Relaxed structures: R3c BiAlO3(11-20) on R3c BiFeO3(11-20)

1 cell of BiAlO3(11-20) on 1 of BiFeO3(11-20), with [1-10-1] along [1-10-1]; the film is strained by +3.9% and +3.6% in the plane and −1.6% along its normal. The learned potential PET-MAD placed the film on the substrate, for up to three pairs of terminations. DFT then relaxed up to 6 Å on each side of the interface, with the rest of the substrate held and the rest of the film rigid, and the same atoms of each slab alone.

The interface (14 Al, 28 Bi, 14 Fe and 84 O atoms), relaxed in r2SCAN+rVV10:
140
Lattice="5.5861 0 0 0.056 7.88 0 0 0 51.2" pbc="T T F"
O 1.236 6.651 6.731
O 1.953 2.045 7.087
Bi 2.511 0.028 7.731
O 0.556 4.12 7.734
Bi 2.807 3.88 7.985
Fe 0.474 5.918 8.223
Fe 0.45 2.299 8.347
O 0.591 0.458 8.658
O 2.131 5.901 9.23
O 4.46 2.699 9.327
O 1.821 2.822 9.654
O 4.902 6.094 9.668
O 3.373 0.312 10.492
Fe 3.128 6.19 10.815
Bi 0.006 0.077 10.873
Fe 3.163 2.195 10.854
Bi 5.613 4.102 10.953
O 3.432 4.306 11.271
O 4.884 2.174 11.976
O 1.757 6.551 12.138
O 4.549 6.59 12.338
O 2.11 2.106 12.485
O 0.609 4.245 13.225
Bi 2.832 0.027 13.609
Fe 0.333 2.194 13.609
Bi 2.86 3.967 13.609
Fe 0.361 6.134 13.609
O 0.581 0.304 13.993
O 2.138 6.046 14.733
O 4.521 2.65 14.88
O 1.728 2.65 15.117
O 4.931 6.046 15.264
O 3.374 0.304 16.004
Bi 0.039 0.027 16.388
Fe 3.126 2.194 16.388
Bi 0.067 3.967 16.388
Fe 3.154 6.134 16.388
O 3.402 4.245 16.772
O 4.903 2.106 17.512
O 1.756 6.59 17.659
O 4.549 6.59 17.896
O 2.11 2.106 18.043
O 0.609 4.245 18.783
Bi 2.832 0.027 19.167
Fe 0.333 2.194 19.167
Bi 2.86 3.967 19.167
Fe 0.361 6.134 19.167
O 0.581 0.304 19.551
O 2.138 6.046 20.291
O 4.521 2.647 20.423
O 1.721 2.648 20.648
O 4.928 6.04 20.802
O 3.373 0.295 21.545
Bi 0.017 0.013 21.915
Fe 3.104 2.186 21.928
Bi 0.04 3.95 21.919
Fe 3.145 6.109 21.934
O 3.402 4.225 22.276
O 4.871 2.102 23.029
O 1.745 6.536 23.206
O 4.528 6.56 23.392
O 2.059 2.122 23.536
O 0.567 4.215 24.396
Fe 0.315 2.152 24.655
Bi 2.813 3.928 24.723
Fe 0.321 6.12 24.658
Bi 2.857 7.849 24.718
O 0.56 0.272 25.005
O 2.123 6.073 25.859
O 4.465 2.522 25.959
O 1.771 2.556 26.159
O 4.772 6.132 26.241
O 3.309 0.324 27.177
Bi 5.567 0.01 27.39
Al 3.141 2.203 27.372
Bi 0.039 3.933 27.364
Al 3.184 6.092 27.384
O 3.356 4.236 27.612
O 4.798 2.198 28.513
O 1.765 6.404 28.584
O 1.982 2.21 28.833
O 4.551 6.419 28.768
O 0.539 4.243 29.8
Al 0.354 2.169 29.999
Bi 2.808 3.944 30.008
Al 0.368 6.12 29.987
Bi 2.834 7.873 29.975
O 0.514 0.294 30.152
O 4.532 2.461 31.224
O 1.995 6.149 31.154
O 1.726 2.462 31.383
O 4.792 6.145 31.45
O 3.293 0.292 32.446
Al 3.127 2.173 32.617
Bi 5.598 3.932 32.61
Al 3.155 6.112 32.625
Bi 5.626 7.874 32.631
O 3.319 4.232 32.799
O 4.753 2.198 33.796
O 1.758 6.399 33.866
O 4.551 6.401 34.009
O 1.96 2.197 34.081
O 0.528 4.232 35.08
Bi 2.833 7.872 35.244
Al 0.334 2.172 35.259
Bi 2.805 3.934 35.265
Al 0.361 6.113 35.251
O 0.498 0.292 35.433
O 1.988 6.138 36.43
O 4.523 2.459 36.501
O 1.73 2.461 36.644
O 4.781 6.137 36.715
O 3.293 0.292 37.714
Al 3.127 2.173 37.885
Bi 5.598 3.932 37.879
Al 3.155 6.112 37.893
Bi 5.626 7.874 37.9
O 3.319 4.232 38.067
O 4.753 2.198 39.064
O 1.823 6.267 39.179
O 4.574 6.389 39.264
O 1.963 2.24 39.38
Bi 2.697 4.152 40.346
O 0.508 4.277 40.293
Bi 2.715 0.026 40.528
Al 0.327 2.173 40.53
O 0.497 0.282 40.631
Al 0.285 6.165 40.608
O 4.532 2.631 41.673
O 1.884 6.135 41.793
O 1.538 2.512 42.029
O 4.691 6.054 42.007
O 3.184 0.518 42.703
Al 3.153 2.308 42.874
Al 3.176 5.832 42.996
Bi 5.505 3.749 43.255
O 3.191 4.099 43.293
Bi 5.085 7.87 43.663
O 4.476 2.091 44.227
O 3.741 6.542 44.5

The strained slab of R3c BiAlO3(11-20) alone (14 Al, 14 Bi and 42 O atoms), relaxed in r2SCAN+rVV10:
70
Lattice="5.5861 0 0 0.056 7.88 0 0 0 32" pbc="T T F"
O 3.737 2.595 6.758
O 4.531 6.03 7.05
Bi 5.069 3.917 7.618
O 3.145 0.149 7.98
Bi 5.545 7.675 8.033
Al 3.14 1.882 8.25
Al 3.179 6.243 8.386
O 3.216 4.455 8.562
O 1.544 6.425 9.214
O 4.643 2.121 9.26
O 1.839 2.195 9.448
O 4.536 6.568 9.614
Al 0.249 2.218 10.647
O 0.521 4.218 10.636
Bi 2.732 3.959 10.717
Al 0.35 6.106 10.736
Bi 2.666 0.223 10.912
O 0.477 0.324 10.956
O 2.007 6.18 11.863
O 4.551 2.439 11.999
O 1.798 2.314 12.067
O 4.811 6.12 12.237
O 3.294 0.291 13.19
Al 3.128 2.171 13.361
Bi 5.598 3.931 13.354
Al 3.156 6.111 13.369
Bi 5.627 7.872 13.375
O 3.32 4.23 13.543
O 4.754 2.196 14.54
O 1.759 6.398 14.611
O 1.961 2.196 14.825
O 4.552 6.4 14.754
O 0.528 4.231 15.824
Al 0.335 2.171 16.003
Bi 2.806 3.932 16.01
Al 0.362 6.111 15.995
Bi 2.833 7.871 15.989
O 0.499 0.29 16.177
O 4.524 2.458 17.245
O 1.989 6.136 17.174
O 1.731 2.46 17.388
O 4.782 6.136 17.459
O 3.294 0.291 18.458
Al 3.128 2.171 18.629
Bi 5.598 3.931 18.623
Al 3.156 6.111 18.638
Bi 5.627 7.872 18.644
O 3.32 4.23 18.811
O 4.754 2.196 19.808
O 1.824 6.266 19.924
O 4.574 6.387 20.008
O 1.964 2.238 20.125
O 0.509 4.276 21.037
Bi 2.698 4.151 21.09
Bi 2.716 0.025 21.272
Al 0.328 2.171 21.275
O 0.498 0.28 21.375
Al 0.286 6.163 21.352
O 4.533 2.63 22.417
O 1.885 6.134 22.537
O 1.539 2.51 22.774
O 4.692 6.053 22.751
O 3.185 0.517 23.448
Al 3.153 2.307 23.618
Al 3.177 5.83 23.74
Bi 5.506 3.747 23.999
O 3.192 4.097 24.038
Bi 5.086 7.868 24.407
O 4.476 2.09 24.971
O 3.742 6.54 25.244

The interface (14 Al, 28 Bi, 14 Fe and 84 O atoms), relaxed in r2SCAN+rVV10:
140
Lattice="5.5861 0 0 0.056 7.88 0 0 0 51.2" pbc="T T F"
O 4.912 6.392 6.807
O 4.063 2.025 6.976
O 0.681 3.94 7.45
Bi 3.659 0.005 7.69
Bi 2.898 3.822 7.922
Fe 0.043 2.312 8.119
Fe 0.363 5.732 8.122
O 0.051 0.487 8.462
O 2.006 5.811 9.053
O 1.801 2.571 9.338
O 4.423 2.894 9.453
O 4.821 5.988 9.667
O 3.378 0.286 10.348
Fe 3.067 2.179 10.746
Fe 3.048 6.154 10.681
Bi 5.575 0.065 10.789
Bi 5.564 4.093 10.922
O 3.353 4.306 11.248
O 4.871 2.115 11.931
O 1.758 6.572 12.047
O 4.549 6.59 12.274
O 2.11 2.106 12.421
O 0.609 4.245 13.161
Bi 2.832 0.027 13.545
Fe 0.333 2.194 13.545
Bi 2.86 3.967 13.545
Fe 0.361 6.134 13.545
O 0.581 0.304 13.929
O 2.138 6.046 14.669
O 4.521 2.65 14.816
O 1.728 2.65 15.053
O 4.931 6.046 15.2
O 3.374 0.304 15.941
Bi 0.039 0.027 16.324
Fe 3.126 2.194 16.324
Bi 0.067 3.967 16.324
Fe 3.154 6.134 16.324
O 3.402 4.245 16.708
O 4.903 2.106 17.448
O 1.756 6.59 17.595
O 4.549 6.59 17.832
O 2.11 2.106 17.979
O 0.609 4.245 18.72
Bi 2.832 0.027 19.103
Fe 0.333 2.194 19.103
Bi 2.86 3.967 19.103
Fe 0.361 6.134 19.103
O 0.581 0.304 19.487
O 2.138 6.046 20.228
O 4.521 2.65 20.365
O 1.72 2.65 20.591
O 4.927 6.037 20.744
O 3.373 0.295 21.482
Bi 0.015 0.014 21.852
Fe 3.102 2.187 21.87
Bi 0.038 3.95 21.855
Fe 3.142 6.11 21.873
O 3.399 4.226 22.222
O 4.872 2.096 22.971
O 1.745 6.539 23.152
O 4.526 6.566 23.338
O 2.059 2.117 23.483
O 0.567 4.215 24.341
Fe 0.314 2.151 24.596
Fe 0.319 6.121 24.601
Bi 2.811 3.929 24.667
Bi 2.857 7.849 24.665
O 0.56 0.272 24.958
O 2.127 6.071 25.806
O 4.467 2.526 25.908
O 1.771 2.562 26.111
O 4.774 6.132 26.191
O 3.312 0.327 27.126
Bi 5.568 0.013 27.334
Al 3.143 2.206 27.32
Bi 0.046 3.931 27.307
Al 3.187 6.09 27.332
O 3.358 4.235 27.566
O 4.804 2.197 28.461
O 1.769 6.406 28.534
O 4.553 6.422 28.719
O 1.987 2.209 28.786
O 0.543 4.245 29.752
Al 0.357 2.17 29.948
Al 0.371 6.122 29.935
Bi 2.839 7.874 29.92
Bi 2.812 3.948 29.955
O 0.517 0.295 30.108
O 1.999 6.151 31.105
O 4.535 2.462 31.175
O 1.728 2.463 31.335
O 4.797 6.146 31.402
O 3.298 0.294 32.394
Al 3.132 2.175 32.565
Bi 5.603 3.934 32.558
Al 3.16 6.114 32.573
Bi 5.632 7.875 32.579
O 3.325 4.234 32.747
O 4.758 2.199 33.744
O 1.763 6.401 33.814
O 1.965 2.199 34.029
O 4.556 6.403 33.957
O 0.533 4.234 35.028
Al 0.339 2.174 35.207
Bi 2.811 3.935 35.213
Al 0.367 6.114 35.199
Bi 2.838 7.874 35.193
O 0.504 0.294 35.381
O 4.528 2.461 36.449
O 1.993 6.139 36.378
O 1.735 2.463 36.592
O 4.786 6.139 36.663
O 3.298 0.294 37.662
Al 3.132 2.175 37.833
Bi 5.603 3.934 37.827
Al 3.16 6.114 37.841
Bi 5.632 7.875 37.848
O 3.325 4.234 38.015
O 4.758 2.199 39.012
O 1.831 6.313 39.117
O 4.598 6.415 39.229
O 1.975 2.191 39.301
O 0.461 4.3 40.155
Bi 2.679 4.182 40.301
Bi 2.763 0.137 40.38
Al 0.302 2.16 40.506
O 0.555 0.274 40.645
Al 0.302 6.18 40.575
O 1.937 5.976 41.716
O 1.622 2.787 41.753
O 4.635 2.476 41.902
O 4.789 5.882 42.077
O 2.89 0.58 42.554
Al 2.926 2.376 42.95
Al 3.205 5.797 43.001
Bi 0.069 3.952 43.076
O 3.412 4.067 43.438
Bi 1.208 0.116 43.806
O 1.783 2.056 44.337
O 2.66 6.607 44.436

The strained slab of R3c BiAlO3(11-20) alone (14 Al, 14 Bi and 42 O atoms), relaxed in r2SCAN+rVV10:
70
Lattice="5.5861 0 0 0.056 7.88 0 0 0 32" pbc="T T F"
O 2.784 2.577 6.742
O 2.682 5.93 6.704
Bi 1.588 4.219 7.022
O 3.483 0.244 8.181
Al 3.27 2.057 8.331
Al 3.204 6.257 8.368
Bi 0.09 0.2 8.496
O 2.964 4.37 8.679
O 4.849 2.184 9.213
O 4.768 6.297 9.375
O 1.795 6.536 9.502
O 2.005 2.136 9.633
Al 0.321 2.322 10.735
O 0.424 0.389 10.807
Bi 2.806 3.998 10.816
O 0.606 4.202 10.76
Al 0.39 6.022 10.764
Bi 2.694 0.17 10.919
O 4.552 2.457 12.041
O 1.919 6.233 12.027
O 1.759 2.322 12.182
O 4.762 6.16 12.21
O 3.294 0.291 13.258
Al 3.128 2.172 13.429
Bi 5.599 3.931 13.423
Al 3.157 6.111 13.437
Bi 5.628 7.873 13.444
O 3.321 4.231 13.611
O 4.755 2.197 14.608
O 1.759 6.398 14.679
O 4.552 6.4 14.822
O 1.962 2.196 14.893
O 0.529 4.231 15.892
Al 0.336 2.171 16.071
Bi 2.807 3.933 16.078
Al 0.363 6.112 16.063
Bi 2.834 7.871 16.057
O 0.5 0.291 16.245
O 1.989 6.137 17.242
O 4.524 2.458 17.313
O 1.731 2.46 17.456
O 4.783 6.136 17.527
O 3.294 0.291 18.526
Al 3.128 2.172 18.697
Bi 5.599 3.931 18.691
Al 3.157 6.111 18.706
Bi 5.628 7.873 18.712
O 3.321 4.231 18.88
O 4.755 2.197 19.877
O 1.828 6.31 19.982
O 4.594 6.412 20.093
O 1.971 2.188 20.165
O 0.458 4.297 21.02
Bi 2.759 0.134 21.245
Bi 2.675 4.179 21.165
Al 0.299 2.157 21.37
Al 0.299 6.177 21.439
O 0.551 0.271 21.509
O 1.618 2.784 22.617
O 1.933 5.973 22.58
O 4.631 2.473 22.766
O 4.785 5.879 22.941
O 2.886 0.577 23.419
Al 2.922 2.373 23.814
Bi 0.065 3.949 23.94
Al 3.202 5.795 23.865
O 3.408 4.064 24.302
Bi 1.204 0.114 24.67
O 1.78 2.053 25.202
O 2.657 6.604 25.3

The interface (14 Al, 28 Bi, 14 Fe and 84 O atoms), relaxed in r2SCAN+rVV10:
140
Lattice="5.5861 0 0 0.056 7.88 0 0 0 50.4" pbc="T T F"
O 1.522 2.334 6.533
O 3.666 6.381 6.692
O 0.535 4.787 7.008
Bi 2.455 4.112 7.38
Fe 5.257 6.23 7.594
Bi 2.62 0.006 7.822
O 0.269 0.144 7.813
Fe 0.297 2.053 7.82
O 4.515 2.692 8.858
O 2.014 6.145 8.957
O 1.663 2.656 9.183
O 4.798 6.052 9.422
O 3.372 0.372 10.059
Fe 3.112 2.246 10.41
Bi 0.065 3.957 10.438
Fe 3.115 6.069 10.465
Bi 0.062 7.845 10.477
O 3.373 4.194 10.827
O 4.91 2.113 11.558
O 1.757 6.564 11.76
O 4.549 6.59 11.941
O 2.11 2.106 12.088
O 0.609 4.245 12.829
Bi 2.832 0.027 13.212
Fe 0.333 2.194 13.212
Bi 2.86 3.967 13.212
Fe 0.361 6.134 13.212
O 0.581 0.304 13.596
O 2.138 6.046 14.337
O 4.521 2.65 14.483
O 1.728 2.65 14.72
O 4.931 6.046 14.867
O 3.374 0.304 15.607
Bi 0.039 0.027 15.991
Fe 3.126 2.194 15.991
Bi 0.067 3.967 15.991
Fe 3.154 6.134 15.991
O 3.402 4.245 16.375
O 4.903 2.106 17.116
O 1.756 6.59 17.262
O 4.549 6.59 17.5
O 2.11 2.106 17.646
O 0.609 4.245 18.387
Bi 2.832 0.027 18.77
Fe 0.333 2.194 18.77
Bi 2.86 3.967 18.77
Fe 0.361 6.134 18.77
O 0.581 0.304 19.154
O 2.138 6.046 19.895
O 4.521 2.653 20.032
O 1.721 2.652 20.259
O 4.928 6.034 20.413
O 3.371 0.297 21.146
Bi 0.012 0.014 21.524
Fe 3.1 2.188 21.543
Bi 0.035 3.952 21.526
Fe 3.139 6.112 21.546
O 3.398 4.228 21.895
O 4.871 2.095 22.64
O 1.742 6.542 22.823
O 4.524 6.569 23.008
O 2.058 2.118 23.155
O 0.563 4.216 24.013
Fe 0.31 2.153 24.269
Bi 2.808 3.932 24.344
Fe 0.316 6.123 24.276
Bi 2.854 7.851 24.345
O 0.558 0.274 24.634
O 2.123 6.069 25.483
O 4.465 2.528 25.581
O 1.768 2.564 25.785
O 4.772 6.132 25.866
O 3.309 0.329 26.801
Bi 5.566 0.014 27.013
Al 3.141 2.209 26.997
Bi 0.044 3.933 26.985
Al 3.185 6.09 27.01
O 3.357 4.236 27.244
O 4.803 2.197 28.135
O 1.766 6.409 28.209
O 4.55 6.425 28.395
O 1.985 2.211 28.463
O 0.54 4.246 29.427
Al 0.354 2.172 29.625
Bi 2.809 3.949 29.636
Al 0.368 6.123 29.612
Bi 2.834 7.876 29.601
O 0.513 0.296 29.782
O 1.995 6.151 30.782
O 4.531 2.463 30.85
O 1.725 2.465 31.011
O 4.793 6.147 31.078
O 3.294 0.295 32.072
Al 3.127 2.176 32.243
Bi 5.598 3.935 32.236
Al 3.156 6.115 32.251
Bi 5.627 7.877 32.257
O 3.32 4.235 32.425
O 4.754 2.201 33.422
O 1.759 6.402 33.493
O 4.551 6.404 33.636
O 1.961 2.2 33.707
O 0.528 4.235 34.706
Al 0.335 2.175 34.885
Bi 2.806 3.937 34.892
Al 0.362 6.116 34.877
Bi 2.833 7.875 34.871
O 0.499 0.295 35.059
O 4.524 2.462 36.127
O 1.989 6.141 36.056
O 1.73 2.464 36.27
O 4.782 6.14 36.341
O 3.294 0.295 37.34
Al 3.127 2.176 37.511
Bi 5.598 3.935 37.505
Al 3.156 6.115 37.52
Bi 5.627 7.877 37.526
O 3.32 4.235 37.693
O 4.754 2.201 38.691
O 1.77 6.443 38.77
O 4.564 6.448 38.909
O 2.008 2.15 39.004
O 0.444 4.25 39.836
Bi 2.7 0.056 40.1
Bi 2.729 3.996 40.082
Al 0.377 6.094 40.121
Al 0.217 2.262 40.273
O 0.503 0.349 40.431
O 4.293 2.49 41.327
O 1.981 6.089 41.343
O 1.565 2.693 41.582
O 4.88 6.016 41.583
Al 2.981 2.2 42.498
O 2.78 0.467 42.72
Bi 5.224 7.707 42.935
Al 2.444 6.59 43.022
Bi 5.112 4.551 43.334
O 3.448 3.335 43.728
O 3.928 6.233 43.919
O 0.998 6.396 43.909

The strained slab of R3c BiAlO3(11-20) alone (14 Al, 14 Bi and 42 O atoms), relaxed in r2SCAN+rVV10:
70
Lattice="5.5861 0 0 0.056 7.88 0 0 0 32" pbc="T T F"
O 3.895 2.187 6.971
O 0.982 2.361 6.958
O 3.258 7.355 7.267
Bi 5.031 0.446 7.656
Al 2.427 2.588 7.87
Bi 5.222 3.692 7.872
O 2.818 4.341 8.119
Al 2.967 6.083 8.409
O 4.859 2.075 9.279
O 1.579 6.517 9.392
O 4.383 6.332 9.49
O 1.974 2.163 9.558
O 0.513 4.217 10.527
Al 0.222 6.119 10.625
Bi 2.664 0.024 10.81
Al 0.333 2.172 10.757
Bi 2.718 3.972 10.822
O 0.473 0.318 11.054
O 2.021 6.097 11.924
O 4.519 2.479 11.995
O 1.742 2.474 12.128
O 4.794 6.131 12.21
O 3.285 0.29 13.212
Al 3.119 2.17 13.383
Bi 5.59 3.93 13.377
Al 3.147 6.109 13.391
Bi 5.618 7.871 13.397
O 3.311 4.229 13.565
O 4.745 2.195 14.562
O 1.75 6.397 14.633
O 1.952 2.195 14.847
O 4.543 6.399 14.775
O 0.52 4.23 15.846
Al 0.326 2.17 16.025
Bi 2.797 3.931 16.032
Al 0.354 6.11 16.017
Bi 2.825 7.87 16.011
O 0.49 0.289 16.199
O 1.98 6.135 17.196
O 4.515 2.457 17.267
O 1.722 2.459 17.41
O 4.773 6.135 17.481
O 3.285 0.29 18.48
Bi 5.59 3.93 18.645
Al 3.119 2.17 18.651
Al 3.147 6.109 18.66
Bi 5.618 7.871 18.666
O 3.311 4.229 18.833
O 4.745 2.195 19.83
O 1.761 6.437 19.91
O 4.555 6.443 20.049
O 1.999 2.144 20.144
O 0.436 4.245 20.976
Bi 2.691 0.051 21.239
Bi 2.72 3.991 21.222
Al 0.368 6.088 21.261
Al 0.208 2.257 21.413
O 0.494 0.343 21.571
O 4.284 2.484 22.467
O 1.972 6.083 22.483
O 1.556 2.688 22.722
O 4.872 6.01 22.723
Al 2.973 2.195 23.637
O 2.772 0.462 23.86
Bi 5.216 7.701 24.075
Al 2.435 6.584 24.162
Bi 5.104 4.546 24.474
O 3.439 3.33 24.868
O 0.99 6.39 25.049
O 3.92 6.228 25.059
